Relaxed structures: I4/mmm Pt2Si(112) on Im-3m Nb(110)

2 cells of Pt2Si(112) on 6 of Nb(110), with [1-10] along [1-1-1]; the film is strained by +2.5% and −1.0% in the plane and −0.5% along its normal. The learned potential PET-MAD placed the film on the substrate, for up to three pairs of terminations. DFT then relaxed up to 6 Å on each side of the interface, with the rest of the substrate held and the rest of the film rigid, and the same atoms of each slab alone.

The strained slab of I4/mmm Pt2Si(112) alone (24 Pt and 12 Si atoms), relaxed in r2SCAN+rVV10:
36
Lattice="-5.7058 0 0 0 -8.0692 0 0 0 24" pbc="T T F"
Si -3.322 -6.72 6.958
Si -3.322 -2.686 6.958
Pt -4.668 -4.703 7.107
Pt -1.976 -4.703 7.107
Pt -4.668 -0.668 7.107
Pt -1.976 -0.668 7.107
Pt -4.76 -6.721 9.031
Pt -1.883 -6.72 9.031
Si -0.469 -4.703 8.966
Pt -4.76 -2.686 9.031
Pt -1.883 -2.686 9.031
Si -0.469 -0.669 8.966
Si -3.322 -6.721 10.986
Pt -4.751 -4.704 11.004
Pt -1.894 -4.704 11.004
Si -3.322 -2.687 10.986
Pt -4.751 -0.669 11.004
Pt -1.894 -0.669 11.004
Pt -4.749 -6.722 12.994
Pt -1.896 -6.721 12.994
Si -0.469 -4.699 13.001
Pt -4.749 -2.687 12.994
Pt -1.896 -2.687 12.994
Si -0.469 -0.664 13.001
Pt -4.739 -4.721 14.964
Pt -1.907 -4.721 14.964
Pt -4.739 -0.686 14.964
Pt -1.907 -0.686 14.964
Si -3.321 -6.734 15.054
Si -3.321 -2.7 15.054
Pt -4.795 -6.745 16.91
Pt -1.838 -6.747 16.911
Pt -4.795 -2.71 16.91
Pt -1.838 -2.712 16.911
Si -0.466 -4.725 17.023
Si -0.466 -0.69 17.023
